Relaxed structures from a DFT study of the reaction B2H6(g) → BH3* + BH3(g) (dissociative adsorption) at the two atoms of one dimer (bare Si and bare Si) on otherwise Br-covered Si(001)-2×1

They can include metastable forms and reference structures, such as a clean host or a free molecule. Learned potentials proposed many of the starting structures, and made any amorphous part.

A slab (Br14H32Si112), relaxed in r2SCAN+rVV10 with the first 64 atoms held:
158
Lattice="15.3748 0 0 0 15.3748 0 0 0 27.5" pbc="T T F"
H 1.922 0.789 6
H 5.766 0.789 6
H 9.609 0.789 6
H 13.453 0.789 6
H 1.922 3.055 6
H 5.766 3.055 6
H 9.609 3.055 6
H 13.453 3.055 6
H 1.922 4.633 6
H 5.766 4.633 6
H 9.609 4.633 6
H 13.453 4.633 6
H 1.922 6.899 6
H 5.766 6.899 6
H 9.609 6.899 6
H 13.453 6.899 6
H 1.922 8.476 6
H 5.766 8.476 6
H 9.609 8.476 6
H 13.453 8.476 6
H 1.922 10.742 6
H 5.766 10.742 6
H 9.609 10.742 6
H 13.453 10.742 6
H 1.922 12.32 6
H 5.766 12.32 6
H 9.609 12.32 6
H 13.453 12.32 6
H 1.922 14.586 6
H 5.766 14.586 6
H 9.609 14.586 6
H 13.453 14.586 6
Si 1.922 1.922 6.968
Si 5.766 1.922 6.968
Si 9.609 1.922 6.968
Si 13.453 1.922 6.968
Si 1.922 5.766 6.968
Si 5.766 5.766 6.968
Si 9.609 5.766 6.968
Si 13.453 5.766 6.968
Si 1.922 9.609 6.968
Si 5.766 9.609 6.968
Si 9.609 9.609 6.968
Si 13.453 9.609 6.968
Si 1.922 13.453 6.968
Si 5.766 13.453 6.968
Si 9.609 13.453 6.968
Si 13.453 13.453 6.968
Si 0 1.922 8.327
Si 3.844 1.922 8.327
Si 7.687 1.922 8.327
Si 11.531 1.922 8.327
Si 0 5.766 8.327
Si 3.844 5.766 8.327
Si 7.687 5.766 8.327
Si 11.531 5.766 8.327
Si 0 9.609 8.327
Si 3.844 9.609 8.327
Si 7.687 9.609 8.327
Si 11.531 9.609 8.327
Si 0 13.453 8.327
Si 3.844 13.453 8.327
Si 7.687 13.453 8.327
Si 11.531 13.453 8.327
Si 3.875 0 9.684
Si 7.659 0 9.689
Si 11.556 0 9.689
Si 15.34 0 9.687
Si 3.881 3.845 9.688
Si 7.655 3.842 9.682
Si 11.568 3.84 9.677
Si 15.346 3.844 9.685
Si 3.876 7.687 9.684
Si 7.65 7.687 9.682
Si 11.554 7.687 9.683
Si 15.344 7.687 9.683
Si 3.881 11.529 9.688
Si 7.655 11.533 9.681
Si 11.568 11.534 9.677
Si 15.346 11.531 9.685
Si 9.615 3.829 10.945
Si 9.615 11.546 10.945
Si 1.921 0 10.962
Si 9.607 0 10.981
Si 1.925 3.844 10.963
Si 1.922 7.687 10.962
Si 9.601 7.687 10.962
Si 1.925 11.531 10.963
Si 5.765 0 11.121
Si 13.446 0 11.125
Si 13.452 3.842 11.12
Si 5.772 3.852 11.131
Si 5.762 7.687 11.125
Si 13.447 7.687 11.113
Si 5.772 11.523 11.131
Si 13.452 11.533 11.12
Si 1.921 1.922 12.284
Si 9.605 1.929 12.297
Si 9.577 5.749 12.264
Si 1.923 5.766 12.284
Si 1.923 9.609 12.284
Si 9.577 9.626 12.264
Si 9.605 13.446 12.297
Si 1.921 13.453 12.284
Si 5.765 1.923 12.519
Si 13.447 1.924 12.524
Si 5.783 5.775 12.536
Si 13.453 5.77 12.512
Si 5.783 9.6 12.536
Si 13.453 9.605 12.512
Si 5.765 13.452 12.519
Si 13.447 13.451 12.524
Si 0.092 1.921 13.765
Si 3.749 1.923 13.767
Si 7.772 1.93 13.78
Si 11.434 1.929 13.785
Si 11.429 5.732 13.75
Si 0.093 5.766 13.765
Si 3.751 5.769 13.766
Si 7.803 5.834 13.795
Si 7.803 9.541 13.795
Si 0.094 9.608 13.765
Si 3.751 9.605 13.767
Si 11.429 9.643 13.75
Si 7.772 13.445 13.78
Si 11.434 13.446 13.785
Si 0.092 13.453 13.765
Si 3.749 13.452 13.767
Si 10.442 7.688 14.543
Si 0.713 0 14.976
Si 3.128 0 14.976
Si 8.394 0 14.981
Si 10.81 0 14.984
Si 0.712 3.843 14.973
Si 3.127 3.846 14.975
Si 10.778 3.848 14.989
Si 8.364 3.875 14.973
Si 0.705 7.687 14.981
Si 3.13 7.687 14.984
Si 0.712 11.532 14.973
Si 3.127 11.529 14.975
Si 8.364 11.499 14.973
Si 10.778 11.527 14.989
Si 8.243 7.687 15.226
Br 15.234 7.687 17.042
Br 3.858 -0.001 17.074
Br 7.669 -0.001 17.081
Br 11.539 0.001 17.084
Br 15.355 -0.001 17.073
Br 3.842 3.843 17.078
Br 15.353 3.839 17.07
Br 7.648 3.95 17.078
Br 11.528 3.982 17.079
Br 3.955 7.686 17.051
Br 7.648 11.423 17.078
Br 11.528 11.394 17.079
Br 3.842 11.538 17.078
Br 15.353 11.534 17.07

A slab (B2Br14H38Si112), relaxed in r2SCAN+rVV10 with the first 64 atoms held:
166
Lattice="15.3748 0 0 0 15.3748 0 0 0 27.5" pbc="T T F"
H 1.922 0.789 6
H 5.766 0.789 6
H 9.609 0.789 6
H 13.453 0.789 6
H 1.922 3.055 6
H 5.766 3.055 6
H 9.609 3.055 6
H 13.453 3.055 6
H 1.922 4.633 6
H 5.766 4.633 6
H 9.609 4.633 6
H 13.453 4.633 6
H 1.922 6.899 6
H 5.766 6.899 6
H 9.609 6.899 6
H 13.453 6.899 6
H 1.922 8.476 6
H 5.766 8.476 6
H 9.609 8.476 6
H 13.453 8.476 6
H 1.922 10.742 6
H 5.766 10.742 6
H 9.609 10.742 6
H 13.453 10.742 6
H 1.922 12.32 6
H 5.766 12.32 6
H 9.609 12.32 6
H 13.453 12.32 6
H 1.922 14.586 6
H 5.766 14.586 6
H 9.609 14.586 6
H 13.453 14.586 6
Si 1.922 1.922 6.968
Si 5.766 1.922 6.968
Si 9.609 1.922 6.968
Si 13.453 1.922 6.968
Si 1.922 5.766 6.968
Si 5.766 5.766 6.968
Si 9.609 5.766 6.968
Si 13.453 5.766 6.968
Si 1.922 9.609 6.968
Si 5.766 9.609 6.968
Si 9.609 9.609 6.968
Si 13.453 9.609 6.968
Si 1.922 13.453 6.968
Si 5.766 13.453 6.968
Si 9.609 13.453 6.968
Si 13.453 13.453 6.968
Si 0 1.922 8.327
Si 3.844 1.922 8.327
Si 7.687 1.922 8.327
Si 11.531 1.922 8.327
Si 0 5.766 8.327
Si 3.844 5.766 8.327
Si 7.687 5.766 8.327
Si 11.531 5.766 8.327
Si 0 9.609 8.327
Si 3.844 9.609 8.327
Si 7.687 9.609 8.327
Si 11.531 9.609 8.327
Si 0 13.453 8.327
Si 3.844 13.453 8.327
Si 7.687 13.453 8.327
Si 11.531 13.453 8.327
Si 3.878 0 9.686
Si 7.663 0 9.689
Si 11.561 0 9.687
Si 15.344 0 9.684
Si 3.875 3.844 9.686
Si 7.653 3.842 9.681
Si 11.56 3.842 9.684
Si 15.337 3.845 9.687
Si 3.874 7.687 9.683
Si 7.661 7.687 9.681
Si 11.567 7.687 9.681
Si 15.343 7.687 9.682
Si 3.875 11.53 9.686
Si 7.653 11.534 9.68
Si 11.563 11.533 9.681
Si 15.339 11.53 9.687
Si 9.613 0.001 10.978
Si 1.919 3.842 10.961
Si 9.603 3.838 10.957
Si 1.921 7.686 10.96
Si 9.613 7.687 10.956
Si 1.921 11.529 10.962
Si 9.606 11.541 10.951
Si 1.923 15.373 10.962
Si 5.771 0 11.123
Si 13.453 0 11.121
Si 5.769 3.846 11.125
Si 13.445 3.851 11.128
Si 5.769 7.687 11.113
Si 13.457 7.687 11.119
Si 5.768 11.529 11.123
Si 13.447 11.524 11.126
Si 1.922 1.92 12.283
Si 9.617 1.928 12.297
Si 1.918 5.764 12.281
Si 9.64 5.762 12.272
Si 1.92 9.607 12.284
Si 9.643 9.618 12.261
Si 9.618 13.447 12.296
Si 1.923 13.451 12.284
Si 5.77 1.924 12.523
Si 13.451 1.924 12.517
Si 5.769 5.776 12.522
Si 13.426 5.774 12.528
Si 5.77 9.599 12.518
Si 13.431 9.601 12.524
Si 5.771 13.45 12.522
Si 13.454 13.452 12.516
Si 7.804 9.619 13.744
Si 0.093 1.921 13.764
Si 3.751 1.92 13.765
Si 7.785 1.926 13.779
Si 11.446 1.935 13.785
Si 0.082 5.766 13.756
Si 3.746 5.766 13.766
Si 7.799 5.763 13.759
Si 11.416 5.863 13.794
Si 11.418 9.514 13.782
Si 0.084 9.608 13.758
Si 3.749 9.604 13.767
Si 7.786 13.45 13.779
Si 11.449 13.444 13.782
Si 0.095 13.451 13.766
Si 3.753 13.452 13.765
Si 8.74 7.695 14.713
Si 0.714 -0.001 14.974
Si 8.411 0 14.983
Si 10.827 0 14.982
Si 0.709 3.847 14.969
Si 3.124 3.842 14.971
Si 8.439 3.854 14.965
Si 10.853 3.893 14.961
Si 0.69 7.686 14.971
Si 3.112 7.684 14.975
Si 0.715 11.526 14.972
Si 3.131 11.529 14.971
Si 8.447 11.52 14.959
Si 10.86 11.482 14.95
Si 3.129 15.373 14.975
Si 11.035 7.694 15.275
H 7.847 7.743 16.354
Br 15.244 7.685 17.041
Br 15.358 -0.001 17.072
Br 3.851 3.831 17.073
Br 15.361 3.84 17.07
Br 7.663 3.932 17.065
Br 11.547 3.962 17.08
Br 3.884 7.663 17.068
Br 7.708 11.405 17.068
Br 11.556 11.398 17.07
Br 0.001 11.532 17.077
Br 3.875 11.524 17.067
Br 3.86 15.367 17.074
Br 7.677 15.366 17.083
Br 11.547 15.37 17.086
B 7.74 7.881 17.587
H 6.728 8.378 17.94
H 8.797 8.496 18.018
H 7.933 6.709 18.107
H 9.98 6.823 18.146
B 9.008 7.315 18.61
H 8.835 7.453 19.776

A slab (B2Br14H38Si112), relaxed in r2SCAN+rVV10 with the first 64 atoms held:
166
Lattice="15.3748 0 0 0 15.3748 0 0 0 27.5" pbc="T T F"
H 1.922 0.789 6
H 5.766 0.789 6
H 9.609 0.789 6
H 13.453 0.789 6
H 1.922 3.055 6
H 5.766 3.055 6
H 9.609 3.055 6
H 13.453 3.055 6
H 1.922 4.633 6
H 5.766 4.633 6
H 9.609 4.633 6
H 13.453 4.633 6
H 1.922 6.899 6
H 5.766 6.899 6
H 9.609 6.899 6
H 13.453 6.899 6
H 1.922 8.476 6
H 5.766 8.476 6
H 9.609 8.476 6
H 13.453 8.476 6
H 1.922 10.742 6
H 5.766 10.742 6
H 9.609 10.742 6
H 13.453 10.742 6
H 1.922 12.32 6
H 5.766 12.32 6
H 9.609 12.32 6
H 13.453 12.32 6
H 1.922 14.586 6
H 5.766 14.586 6
H 9.609 14.586 6
H 13.453 14.586 6
Si 1.922 1.922 6.968
Si 5.766 1.922 6.968
Si 9.609 1.922 6.968
Si 13.453 1.922 6.968
Si 1.922 5.766 6.968
Si 5.766 5.766 6.968
Si 9.609 5.766 6.968
Si 13.453 5.766 6.968
Si 1.922 9.609 6.968
Si 5.766 9.609 6.968
Si 9.609 9.609 6.968
Si 13.453 9.609 6.968
Si 1.922 13.453 6.968
Si 5.766 13.453 6.968
Si 9.609 13.453 6.968
Si 13.453 13.453 6.968
Si 0 1.922 8.327
Si 3.844 1.922 8.327
Si 7.687 1.922 8.327
Si 11.531 1.922 8.327
Si 0 5.766 8.327
Si 3.844 5.766 8.327
Si 7.687 5.766 8.327
Si 11.531 5.766 8.327
Si 0 9.609 8.327
Si 3.844 9.609 8.327
Si 7.687 9.609 8.327
Si 11.531 9.609 8.327
Si 0 13.453 8.327
Si 3.844 13.453 8.327
Si 7.687 13.453 8.327
Si 11.531 13.453 8.327
Si 3.874 0 9.683
Si 7.657 0 9.687
Si 11.556 0 9.688
Si 15.34 0 9.687
Si 3.88 3.845 9.687
Si 7.663 3.842 9.682
Si 11.568 3.843 9.685
Si 15.342 3.845 9.687
Si 3.875 7.687 9.681
Si 7.652 7.685 9.68
Si 11.558 7.687 9.682
Si 15.344 7.686 9.684
Si 3.877 11.53 9.687
Si 7.655 11.536 9.675
Si 11.566 11.532 9.683
Si 15.342 11.531 9.685
Si 9.607 11.543 10.946
Si 1.921 0 10.964
Si 9.606 -0.001 10.977
Si 1.921 3.844 10.962
Si 9.618 3.839 10.961
Si 1.922 7.687 10.961
Si 9.606 7.684 10.955
Si 1.918 11.53 10.964
Si 5.763 0 11.12
Si 13.446 -0.001 11.124
Si 5.777 3.846 11.119
Si 13.453 3.852 11.134
Si 5.762 7.687 11.115
Si 13.45 7.686 11.117
Si 5.774 11.529 11.118
Si 13.454 11.524 11.129
Si 1.921 1.922 12.285
Si 9.602 1.925 12.295
Si 1.924 5.766 12.284
Si 9.581 5.762 12.28
Si 1.918 9.607 12.287
Si 9.561 9.621 12.25
Si 9.6 13.446 12.294
Si 1.92 13.452 12.286
Si 5.765 1.923 12.515
Si 13.446 1.924 12.524
Si 5.801 5.765 12.512
Si 13.455 5.784 12.538
Si 5.798 9.609 12.51
Si 13.455 9.592 12.529
Si 13.447 13.449 12.524
Si 5.764 13.452 12.514
Si 3.776 5.75 13.735
Si 3.773 9.624 13.733
Si 11.399 9.617 13.717
Si 0.091 1.92 13.765
Si 3.75 1.924 13.768
Si 7.77 1.931 13.779
Si 11.431 1.924 13.781
Si 0.108 5.782 13.789
Si 11.42 5.764 13.774
Si 7.798 5.87 13.792
Si 7.795 9.505 13.785
Si 0.102 9.592 13.795
Si 7.769 13.442 13.779
Si 11.431 13.444 13.779
Si 0.091 13.454 13.767
Si 3.75 13.451 13.767
Si 10.463 7.705 14.71
Si 3.229 7.688 14.931
Si 8.352 11.479 14.947
Si 0.716 0 14.977
Si 3.131 0 14.974
Si 8.389 -0.001 14.981
Si 0.713 3.843 14.969
Si 10.765 3.847 14.97
Si 3.129 3.85 14.976
Si 8.35 3.893 14.951
Si 0.818 7.686 15.007
Si 0.715 11.531 14.972
Si 3.131 11.524 14.973
Si 10.766 11.508 14.951
Si 10.805 15.369 14.982
Si 8.165 7.69 15.296
H 13.035 8.083 16.085
H 10.97 7.798 16.418
B 12.153 7.774 16.806
Br 4.175 7.689 16.946
Br 3.866 0 17.072
Br 7.673 -0.001 17.085
Br 15.364 0.002 17.078
Br 15.309 3.849 17.057
Br 3.82 3.856 17.087
Br 11.479 3.866 17.093
Br 7.634 3.957 17.062
Br 7.65 11.416 17.062
Br 11.512 11.365 17.061
Br 3.833 11.52 17.081
Br 15.331 11.527 17.066
Br 11.544 15.333 17.081
Br 0.336 7.671 17.189
H 12.357 6.602 17.321
H 12.16 8.499 17.88
B 12.17 7.285 18.458
H 11.111 7.036 18.925
H 13.19 7.214 19.059

A slab (B2Br14H38Si112), relaxed in r2SCAN+rVV10 with the first 64 atoms held:
166
Lattice="15.3748 0 0 0 15.3748 0 0 0 27.5" pbc="T T F"
H 1.922 0.789 6
H 5.766 0.789 6
H 9.609 0.789 6
H 13.453 0.789 6
H 1.922 3.055 6
H 5.766 3.055 6
H 9.609 3.055 6
H 13.453 3.055 6
H 1.922 4.633 6
H 5.766 4.633 6
H 9.609 4.633 6
H 13.453 4.633 6
H 1.922 6.899 6
H 5.766 6.899 6
H 9.609 6.899 6
H 13.453 6.899 6
H 1.922 8.476 6
H 5.766 8.476 6
H 9.609 8.476 6
H 13.453 8.476 6
H 1.922 10.742 6
H 5.766 10.742 6
H 9.609 10.742 6
H 13.453 10.742 6
H 1.922 12.32 6
H 5.766 12.32 6
H 9.609 12.32 6
H 13.453 12.32 6
H 1.922 14.586 6
H 5.766 14.586 6
H 9.609 14.586 6
H 13.453 14.586 6
Si 1.922 1.922 6.968
Si 5.766 1.922 6.968
Si 9.609 1.922 6.968
Si 13.453 1.922 6.968
Si 1.922 5.766 6.968
Si 5.766 5.766 6.968
Si 9.609 5.766 6.968
Si 13.453 5.766 6.968
Si 1.922 9.609 6.968
Si 5.766 9.609 6.968
Si 9.609 9.609 6.968
Si 13.453 9.609 6.968
Si 1.922 13.453 6.968
Si 5.766 13.453 6.968
Si 9.609 13.453 6.968
Si 13.453 13.453 6.968
Si 0 1.922 8.327
Si 3.844 1.922 8.327
Si 7.687 1.922 8.327
Si 11.531 1.922 8.327
Si 0 5.766 8.327
Si 3.844 5.766 8.327
Si 7.687 5.766 8.327
Si 11.531 5.766 8.327
Si 0 9.609 8.327
Si 3.844 9.609 8.327
Si 7.687 9.609 8.327
Si 11.531 9.609 8.327
Si 0 13.453 8.327
Si 3.844 13.453 8.327
Si 7.687 13.453 8.327
Si 11.531 13.453 8.327
Si 3.878 0 9.687
Si 7.661 0 9.688
Si 11.559 0 9.689
Si 15.344 0 9.683
Si 3.873 3.843 9.685
Si 7.651 3.841 9.678
Si 11.563 3.842 9.682
Si 15.337 3.845 9.687
Si 3.875 7.687 9.683
Si 7.664 7.688 9.683
Si 11.569 7.687 9.683
Si 15.342 7.688 9.683
Si 3.873 11.531 9.685
Si 7.651 11.534 9.678
Si 11.563 11.532 9.683
Si 15.337 11.53 9.687
Si 9.603 3.831 10.947
Si 9.603 11.544 10.948
Si 1.922 0 10.963
Si 9.61 0 10.979
Si 1.919 3.841 10.96
Si 1.921 7.687 10.96
Si 9.617 7.688 10.962
Si 1.918 11.532 10.961
Si 5.772 0 11.125
Si 13.454 0 11.12
Si 5.767 3.842 11.12
Si 13.446 3.852 11.131
Si 5.772 7.687 11.113
Si 13.457 7.688 11.125
Si 5.767 11.533 11.12
Si 13.446 11.522 11.132
Si 1.922 1.921 12.285
Si 9.612 1.928 12.296
Si 1.92 5.764 12.278
Si 9.641 5.751 12.266
Si 1.919 9.61 12.279
Si 9.641 9.624 12.269
Si 9.612 13.447 12.296
Si 1.922 13.453 12.285
Si 5.771 1.924 12.525
Si 13.455 1.922 12.518
Si 5.765 5.77 12.513
Si 13.438 5.776 12.537
Si 5.765 9.604 12.513
Si 13.437 9.599 12.538
Si 5.771 13.451 12.524
Si 13.454 13.452 12.518
Si 0.095 1.923 13.769
Si 3.751 1.921 13.765
Si 7.784 1.929 13.786
Si 11.446 1.928 13.775
Si 7.788 5.733 13.754
Si 0.095 5.769 13.764
Si 3.747 5.764 13.759
Si 11.417 5.836 13.795
Si 11.418 9.543 13.799
Si 0.095 9.604 13.766
Si 3.747 9.61 13.759
Si 7.787 9.642 13.755
Si 7.784 13.447 13.785
Si 11.446 13.447 13.777
Si 0.094 13.451 13.768
Si 3.751 13.453 13.765
Si 8.772 7.688 14.55
Si 0.715 -0.001 14.977
Si 3.131 0 14.976
Si 8.409 0 14.985
Si 10.825 0.001 14.98
Si 0.716 3.846 14.977
Si 3.132 3.843 14.972
Si 8.443 3.848 14.989
Si 10.856 3.874 14.965
Si 0.717 7.685 14.983
Si 3.143 7.687 14.973
Si 0.715 11.527 14.976
Si 3.131 11.532 14.972
Si 8.441 11.529 14.989
Si 10.854 11.504 14.972
Si 10.976 7.689 15.229
Br 4.018 7.687 17.022
Br 15.252 7.674 17.043
Br 3.866 0.001 17.071
Br 7.682 0.001 17.085
Br 11.552 0.005 17.079
Br -0.001 3.846 17.079
Br 3.875 3.843 17.066
Br 11.579 3.941 17.071
Br 7.708 3.982 17.085
Br 7.697 11.395 17.082
Br 11.565 11.434 17.076
Br 3.868 11.532 17.068
Br 15.37 11.524 17.077
Br 15.362 15.372 17.075
H 11.813 6.857 18.366
H 12.655 8.7 18.606
B 11.788 7.998 19.018
H 10.664 8.376 19.1
H 13.312 5.997 19.444
B 12.186 6.372 19.53
H 11.325 5.67 19.952
H 12.161 7.511 20.184

A slab (BBr14H35Si112), relaxed in r2SCAN+rVV10 with the first 64 atoms held:
162
Lattice="15.3748 0 0 0 15.3748 0 0 0 27.5" pbc="T T F"
H 1.922 0.789 6
H 5.766 0.789 6
H 9.609 0.789 6
H 13.453 0.789 6
H 1.922 3.055 6
H 5.766 3.055 6
H 9.609 3.055 6
H 13.453 3.055 6
H 1.922 4.633 6
H 5.766 4.633 6
H 9.609 4.633 6
H 13.453 4.633 6
H 1.922 6.899 6
H 5.766 6.899 6
H 9.609 6.899 6
H 13.453 6.899 6
H 1.922 8.476 6
H 5.766 8.476 6
H 9.609 8.476 6
H 13.453 8.476 6
H 1.922 10.742 6
H 5.766 10.742 6
H 9.609 10.742 6
H 13.453 10.742 6
H 1.922 12.32 6
H 5.766 12.32 6
H 9.609 12.32 6
H 13.453 12.32 6
H 1.922 14.586 6
H 5.766 14.586 6
H 9.609 14.586 6
H 13.453 14.586 6
Si 1.922 1.922 6.968
Si 5.766 1.922 6.968
Si 9.609 1.922 6.968
Si 13.453 1.922 6.968
Si 1.922 5.766 6.968
Si 5.766 5.766 6.968
Si 9.609 5.766 6.968
Si 13.453 5.766 6.968
Si 1.922 9.609 6.968
Si 5.766 9.609 6.968
Si 9.609 9.609 6.968
Si 13.453 9.609 6.968
Si 1.922 13.453 6.968
Si 5.766 13.453 6.968
Si 9.609 13.453 6.968
Si 13.453 13.453 6.968
Si 0 1.922 8.327
Si 3.844 1.922 8.327
Si 7.687 1.922 8.327
Si 11.531 1.922 8.327
Si 0 5.766 8.327
Si 3.844 5.766 8.327
Si 7.687 5.766 8.327
Si 11.531 5.766 8.327
Si 0 9.609 8.327
Si 3.844 9.609 8.327
Si 7.687 9.609 8.327
Si 11.531 9.609 8.327
Si 0 13.453 8.327
Si 3.844 13.453 8.327
Si 7.687 13.453 8.327
Si 11.531 13.453 8.327
Si 3.878 0 9.688
Si 7.66 0 9.686
Si 11.561 0 9.688
Si 15.345 0 9.683
Si 3.868 3.841 9.68
Si 7.654 3.843 9.682
Si 11.562 3.845 9.687
Si 15.338 3.844 9.685
Si 3.873 7.687 9.681
Si 7.665 7.687 9.684
Si 11.573 7.687 9.683
Si 15.344 7.687 9.682
Si 3.868 11.533 9.68
Si 7.654 11.532 9.682
Si 11.562 11.53 9.687
Si 15.338 11.531 9.685
Si 1.922 0 10.963
Si 9.609 0 10.973
Si 1.918 3.841 10.961
Si 9.603 3.84 10.963
Si 1.922 7.687 10.96
Si 9.622 7.687 10.961
Si 1.918 11.533 10.961
Si 9.603 11.535 10.963
Si 5.773 0 11.126
Si 13.456 0 11.12
Si 5.76 3.833 11.111
Si 13.451 3.849 11.127
Si 5.769 7.687 11.108
Si 13.461 7.687 11.126
Si 5.76 11.541 11.111
Si 13.451 11.526 11.127
Si 1.921 1.921 12.285
Si 9.611 1.925 12.296
Si 1.919 5.764 12.279
Si 9.655 5.768 12.29
Si 1.919 9.61 12.279
Si 9.655 9.607 12.289
Si 1.921 13.453 12.285
Si 9.611 13.45 12.296
Si 5.773 1.923 12.526
Si 13.455 1.921 12.518
Si 5.745 5.761 12.494
Si 13.446 5.769 12.529
Si 5.745 9.614 12.493
Si 13.446 9.605 12.529
Si 5.773 13.451 12.526
Si 13.455 13.453 12.518
Si 7.754 5.712 13.739
Si 7.754 9.663 13.739
Si 0.095 1.923 13.77
Si 3.752 1.92 13.764
Si 7.787 1.93 13.788
Si 11.445 1.926 13.772
Si 0.097 5.767 13.765
Si 3.744 5.766 13.762
Si 11.45 5.824 13.811
Si 0.097 9.607 13.765
Si 3.744 9.609 13.762
Si 11.45 9.551 13.81
Si 7.787 13.444 13.788
Si 11.445 13.448 13.772
Si 0.094 13.451 13.77
Si 3.752 13.455 13.764
Si 8.669 7.687 14.504
Si 0.714 0 14.978
Si 3.13 0 14.977
Si 8.41 0 14.988
Si 10.827 0 14.98
Si 0.721 3.846 14.979
Si 3.135 3.841 14.971
Si 8.455 3.848 14.998
Si 10.87 3.866 14.978
Si 0.709 7.687 14.983
Si 3.137 7.687 14.98
Si 0.721 11.528 14.979
Si 3.135 11.534 14.971
Si 8.455 11.526 14.998
Si 10.87 11.509 14.978
Si 10.916 7.688 15.195
Br 3.986 7.688 17.038
Br 15.224 7.686 17.03
Br 3.864 0.001 17.073
Br 7.682 -0.001 17.086
Br 11.549 0.001 17.079
Br 0.029 3.847 17.087
Br 3.884 3.842 17.062
Br 11.627 3.869 17.06
Br 7.703 3.977 17.081
Br 7.703 11.397 17.081
Br 0.027 11.526 17.086
Br 3.883 11.534 17.062
Br 11.625 11.507 17.061
Br 15.358 15.373 17.074
B 10.704 7.689 17.225
H 10.083 6.668 17.416
H 10.069 8.703 17.411
H 11.834 7.698 17.657

A slab (BBr14H35Si112), relaxed in r2SCAN+rVV10 with the first 64 atoms held:
162
Lattice="15.3748 0 0 0 15.3748 0 0 0 27.5" pbc="T T F"
H 1.922 0.789 6
H 5.766 0.789 6
H 9.609 0.789 6
H 13.453 0.789 6
H 1.922 3.055 6
H 5.766 3.055 6
H 9.609 3.055 6
H 13.453 3.055 6
H 1.922 4.633 6
H 5.766 4.633 6
H 9.609 4.633 6
H 13.453 4.633 6
H 1.922 6.899 6
H 5.766 6.899 6
H 9.609 6.899 6
H 13.453 6.899 6
H 1.922 8.476 6
H 5.766 8.476 6
H 9.609 8.476 6
H 13.453 8.476 6
H 1.922 10.742 6
H 5.766 10.742 6
H 9.609 10.742 6
H 13.453 10.742 6
H 1.922 12.32 6
H 5.766 12.32 6
H 9.609 12.32 6
H 13.453 12.32 6
H 1.922 14.586 6
H 5.766 14.586 6
H 9.609 14.586 6
H 13.453 14.586 6
Si 1.922 1.922 6.968
Si 5.766 1.922 6.968
Si 9.609 1.922 6.968
Si 13.453 1.922 6.968
Si 1.922 5.766 6.968
Si 5.766 5.766 6.968
Si 9.609 5.766 6.968
Si 13.453 5.766 6.968
Si 1.922 9.609 6.968
Si 5.766 9.609 6.968
Si 9.609 9.609 6.968
Si 13.453 9.609 6.968
Si 1.922 13.453 6.968
Si 5.766 13.453 6.968
Si 9.609 13.453 6.968
Si 13.453 13.453 6.968
Si 0 1.922 8.327
Si 3.844 1.922 8.327
Si 7.687 1.922 8.327
Si 11.531 1.922 8.327
Si 0 5.766 8.327
Si 3.844 5.766 8.327
Si 7.687 5.766 8.327
Si 11.531 5.766 8.327
Si 0 9.609 8.327
Si 3.844 9.609 8.327
Si 7.687 9.609 8.327
Si 11.531 9.609 8.327
Si 0 13.453 8.327
Si 3.844 13.453 8.327
Si 7.687 13.453 8.327
Si 11.531 13.453 8.327
Si 3.876 0 9.685
Si 7.66 0 9.689
Si 11.558 0 9.688
Si 15.342 0 9.686
Si 3.877 3.844 9.686
Si 7.652 3.84 9.678
Si 11.566 3.84 9.677
Si 15.344 3.843 9.684
Si 3.878 7.687 9.686
Si 7.659 7.687 9.687
Si 11.554 7.687 9.686
Si 15.342 7.687 9.685
Si 3.878 11.53 9.686
Si 7.652 11.535 9.678
Si 11.566 11.534 9.677
Si 15.345 11.531 9.684
Si 9.61 3.83 10.941
Si 9.609 11.545 10.941
Si 1.922 0 10.963
Si 9.61 0 10.98
Si 1.923 3.843 10.962
Si 1.922 7.687 10.961
Si 9.606 7.688 10.976
Si 1.923 11.532 10.962
Si 5.768 0 11.122
Si 13.448 0 11.124
Si 5.769 3.847 11.125
Si 13.452 3.842 11.119
Si 5.769 7.687 11.125
Si 13.447 7.687 11.12
Si 5.769 11.528 11.125
Si 13.452 11.532 11.119
Si 1.922 1.921 12.285
Si 9.609 1.93 12.294
Si 9.597 5.738 12.265
Si 1.923 5.765 12.282
Si 1.923 9.609 12.282
Si 9.597 9.637 12.265
Si 9.609 13.445 12.294
Si 1.922 13.453 12.285
Si 5.767 1.923 12.52
Si 13.45 1.924 12.522
Si 5.778 5.768 12.529
Si 13.451 5.765 12.518
Si 5.778 9.607 12.528
Si 13.451 9.61 12.518
Si 5.767 13.452 12.52
Si 13.45 13.451 12.522
Si 11.422 5.725 13.749
Si 11.421 9.65 13.749
Si 0.093 1.921 13.766
Si 3.751 1.922 13.767
Si 7.778 1.926 13.778
Si 11.437 1.927 13.782
Si 0.095 5.766 13.764
Si 3.751 5.767 13.765
Si 7.801 5.768 13.776
Si 0.095 9.609 13.764
Si 3.751 9.607 13.765
Si 7.801 9.606 13.776
Si 7.778 13.449 13.778
Si 11.437 13.448 13.782
Si 0.093 13.453 13.766
Si 3.751 13.453 13.767
Si 10.684 7.688 14.774
Si 0.714 0 14.977
Si 3.13 0 14.977
Si 8.399 0 14.979
Si 10.814 0 14.981
Si 0.714 3.843 14.973
Si 3.128 3.845 14.975
Si 8.387 3.848 14.994
Si 10.801 3.841 15.001
Si 0.707 7.687 14.98
Si 3.134 7.687 14.981
Si 8.331 7.687 15.013
Si 0.714 11.531 14.973
Si 3.128 11.53 14.975
Si 8.387 11.526 14.994
Si 10.801 11.533 15
H 10.896 7.689 16.352
B 9.482 7.689 16.688
Br 3.981 7.688 17.041
Br 15.224 7.687 17.037
Br 3.86 0.001 17.074
Br 7.674 -0.001 17.08
Br 11.542 0.001 17.081
Br 15.356 -0.001 17.074
Br 3.842 3.842 17.078
Br 15.363 3.84 17.073
Br 7.635 3.919 17.085
Br 11.56 3.958 17.088
Br 11.56 11.419 17.088
Br 3.842 11.534 17.078
Br 7.635 11.453 17.085
Br 15.364 11.533 17.073
H 9.505 6.644 17.269
H 9.502 8.734 17.267
